Relaxed surfaces of MgAsBO5 (P21/c)

Miller indices refer to the conventional cell with roughly a = 6.3 Å, b = 7.6 Å, c = 6.6 Å, beta = 117.3°. A slab's termination, or an adsorbate's site, needn't be the most stable one. Unless it was free, the lattice is the bulk crystal's, which may come from another functional.

A (100) slab (8 As, 8 B, 8 Mg and 40 O atoms), relaxed in r2SCAN:
64
Lattice="6.5797 0 0 0 7.762 0 0 0 24.4452" pbc="T T F"
O 2.939 5.25 7.14
O 6.228 6.393 7.14
O 1.399 0.3 7.401
O 4.689 3.582 7.401
Mg 0.989 4.914 7.649
Mg 4.279 6.729 7.649
O 3.69 1.196 7.741
O 0.4 2.685 7.741
B 3.561 4.364 8.019
B 0.271 7.279 8.019
As 2.004 1.716 8.193
As 5.294 2.165 8.193
O 5.823 0.474 8.62
O 2.533 3.407 8.62
O 4.236 5.264 9.098
O 0.946 6.38 9.098
O 1.691 1.391 9.859
O 4.981 2.49 9.859
O 0.177 4.132 10.317
O 3.467 7.511 10.317
O 2.335 5.095 10.799
As 0.684 5.847 10.79
As 3.974 5.796 10.79
O 5.625 6.548 10.799
B 2.344 0.473 10.913
Mg 5.267 0.737 10.907
Mg 1.977 3.144 10.907
B 5.634 3.408 10.913
O 4.607 4.229 11.497
O 1.317 7.414 11.497
O 2.856 1.51 11.838
O 6.146 2.371 11.838
O 0.433 5.391 12.607
O 3.723 6.252 12.607
O 5.263 0.348 12.948
O 1.973 3.533 12.948
B 0.945 4.354 13.532
Mg 4.603 4.618 13.538
Mg 1.313 7.025 13.538
B 4.235 7.289 13.532
O 0.955 1.214 13.646
O 4.245 2.667 13.646
As 5.895 1.915 13.655
As 2.606 1.966 13.655
O 3.112 0.251 14.128
O 6.402 3.63 14.128
O 1.598 5.272 14.586
O 4.888 6.371 14.586
O 5.634 1.383 15.347
O 2.344 2.499 15.347
O 4.047 4.355 15.825
O 0.757 7.288 15.825
As 1.285 5.597 16.252
As 4.575 6.046 16.252
B 6.309 0.483 16.426
B 3.019 3.398 16.426
O 6.179 5.077 16.704
O 2.89 6.566 16.704
Mg 2.301 1.033 16.796
Mg 5.591 2.848 16.796
O 1.89 4.181 17.044
O 5.18 7.463 17.044
O 0.351 1.369 17.306
O 3.641 2.512 17.306

A (10-2) slab (16 As, 16 B, 16 Mg and 80 O atoms), relaxed in r2SCAN:
128
Lattice="7.762 0 0 0 11.0629 0 0 0 26.666" pbc="T T F"
O 2.768 3.912 6.708
O 1.113 9.443 6.708
O 1.591 0.925 7.349
O 2.29 6.456 7.349
O 5.14 1.973 7.532
O 6.503 7.504 7.532
Mg 3.245 2.128 7.589
Mg 0.636 7.66 7.589
As 1.843 4.682 7.833
As 2.038 10.214 7.833
B 0.743 1.726 8.119
O 0.277 5.33 8.13
B 3.138 7.257 8.119
O 3.604 10.862 8.13
O 1.241 2.943 8.476
O 2.64 8.474 8.476
O 7.354 1.238 8.677
O 4.289 6.77 8.677
O 6.255 3.854 8.895
O 5.388 9.385 8.895
As 5.739 2.102 9.092
As 5.905 7.634 9.092
O 2.684 4.87 9.335
B 7.213 4.87 9.282
O 1.197 10.401 9.335
B 4.43 10.402 9.282
O 4.104 2.796 9.742
Mg 4.675 4.867 9.728
O 7.539 8.328 9.742
Mg 6.968 10.398 9.728
O 5.265 0.434 9.783
O 6.378 5.965 9.783
O 2.339 1.286 10.494
O 0.297 4.473 10.491
O 1.542 6.817 10.494
O 3.584 10.004 10.491
O 6.507 2.289 10.821
O 5.136 7.82 10.821
B 3.344 2.329 10.889
B 0.537 7.861 10.889
As 1.942 5.111 10.975
As 1.939 10.642 10.975
Mg 0.7 2.407 11.089
Mg 3.181 7.939 11.089
O 0.293 0.246 11.434
O 2.433 3.411 11.428
O 3.588 5.778 11.434
O 1.448 8.942 11.428
O 4.181 1.826 11.987
O 5.302 4.232 11.98
O 7.463 7.357 11.987
O 6.341 9.764 11.98
Mg 7.049 5.291 12.302
Mg 4.594 10.823 12.302
As 5.797 2.496 12.432
As 5.847 8.028 12.432
O 1.244 5.295 12.6
B 4.401 5.305 12.565
O 2.637 10.827 12.6
B 7.242 10.837 12.565
O 7.48 3.167 12.929
O 4.163 8.699 12.929
O 6.258 0.795 12.981
O 5.385 6.326 12.981
O 1.504 1.73 13.685
O 3.599 4.89 13.737
O 2.377 7.262 13.685
O 0.282 10.421 13.737
B 0.52 2.752 14.101
O 5.125 2.762 14.067
B 3.361 8.283 14.101
O 6.518 8.293 14.067
As 1.966 0.029 14.234
As 1.916 5.561 14.234
Mg 3.168 2.766 14.364
Mg 0.713 8.297 14.364
O 3.581 0.699 14.679
O 1.421 3.825 14.686
O 0.3 6.231 14.679
O 2.46 9.356 14.686
O 7.469 2.279 15.232
O 6.314 4.646 15.238
O 4.174 7.811 15.232
O 5.329 10.177 15.238
Mg 7.062 0.118 15.577
Mg 4.581 5.649 15.577
As 5.823 2.946 15.691
As 5.82 8.477 15.691
O 1.255 0.237 15.845
B 4.419 0.196 15.777
B 7.225 5.727 15.777
O 2.626 5.768 15.845
O 5.423 1.24 16.172
O 4.178 3.584 16.175
O 6.22 6.771 16.172
O 7.465 9.116 16.175
O 2.497 2.091 16.884
Mg 0.794 3.19 16.938
O 0.223 5.261 16.925
O 1.384 7.623 16.884
Mg 3.087 8.722 16.938
O 3.658 10.792 16.925
O 6.565 3.187 17.331
O 5.078 8.719 17.331
B 3.332 3.186 17.384
B 0.549 8.718 17.384
As 2.024 0.423 17.574
As 1.857 5.954 17.574
O 2.374 4.203 17.771
O 1.507 9.734 17.771
O 0.408 1.287 17.989
O 3.473 6.818 17.989
O 5.122 5.114 18.19
O 6.521 10.645 18.19
B 7.019 0.799 18.547
O 4.158 2.726 18.536
B 4.624 6.331 18.547
O 7.485 8.258 18.536
As 5.724 3.374 18.833
As 5.919 8.906 18.833
Mg 4.517 0.397 19.077
O 2.622 0.553 19.134
Mg 7.126 5.928 19.077
O 1.259 6.084 19.134
O 6.171 1.6 19.317
O 5.472 7.132 19.317
O 6.649 4.145 19.958
O 4.995 9.676 19.958
